Relaxed point defects in Ti2CN (R-3m)

Each is one defect in a periodic cell, named by the atoms that it adds and removes. Nearby atoms may have rearranged, and its site needn't be the most stable one. Unless it was free, the lattice is the bulk crystal's, which may come from another functional.

One interstitial O atom (C19N19OTi38), relaxed in PBEsol with the lattice free:
77
Lattice="7.5392 0.8705 4.9379 3.0157 6.9644 -4.9379 -4.5235 6.0938 4.9379" pbc="T T T"
O 3.011 6.958 -3.823
N 1.416 6.04 -2.394
N 4.604 6.035 -2.394
N 3.014 8.799 -2.394
Ti 1.484 4.351 -1.201
Ti 6.033 6.939 -1.201
Ti 3.011 6.958 -1.204
Ti 1.517 9.585 -1.201
C 1.514 2.609 0
C -0.009 5.212 0.01
C 3.013 5.223 0.002
C 6.033 5.216 0.01
C 1.508 7.825 0.002
C 4.514 7.827 0.002
C 7.527 7.836 0
C -0.007 10.43 0
C 3.01 10.447 0.01
Ti 1.657 0.951 1.243
Ti -0.007 3.466 1.25
Ti 3.028 3.507 1.227
Ti 6.022 3.475 1.22
Ti -1.511 6.093 1.22
Ti 1.501 6.09 1.239
Ti 4.519 6.084 1.239
Ti 7.545 6.091 1.25
Ti 0.014 8.67 1.227
Ti 3.015 8.701 1.239
Ti 5.992 8.698 1.227
Ti 8.891 8.789 1.243
Ti -1.514 11.134 1.243
Ti 1.496 11.318 1.25
Ti 4.523 11.307 1.22
N 3.022 1.744 2.465
N -1.499 4.348 2.464
N 1.508 4.354 2.473
N 4.519 4.353 2.466
N 7.528 4.357 2.464
N 0.001 6.955 2.466
N 3.011 6.958 2.469
N 6.018 6.958 2.473
N -1.51 9.556 2.465
N 1.508 9.562 2.473
N 4.514 9.567 2.466
N 7.522 9.575 2.465
N 3.006 12.17 2.464
Ti 7.531 2.646 3.634
Ti -2.983 5.2 3.634
Ti 4.486 13.028 3.634
Ti 1.491 2.628 3.729
Ti 4.503 2.62 3.705
Ti 0 5.23 3.716
Ti 3.006 5.222 3.708
Ti 6.013 5.215 3.716
Ti -1.491 7.836 3.705
Ti 1.51 7.831 3.708
Ti 4.518 7.822 3.708
Ti 7.522 7.807 3.729
Ti 0.021 10.44 3.729
Ti 3.021 10.43 3.716
Ti 6.023 10.419 3.705
C 3.004 3.482 4.938
C 6.018 3.482 4.934
C -1.502 6.093 4.934
C 1.505 6.089 4.931
C 4.517 6.089 4.931
C 0.005 8.703 4.938
C 3.012 8.697 4.931
C 6.026 8.69 4.938
C 4.519 11.3 4.934
Ti 3.011 6.958 6.144
Ti 4.5 4.373 6.155
Ti 0.029 6.962 6.155
Ti 4.506 9.54 6.155
N 3.011 5.21 7.391
N 1.497 7.833 7.391
N 4.526 7.832 7.391
C 3.011 6.958 9.648
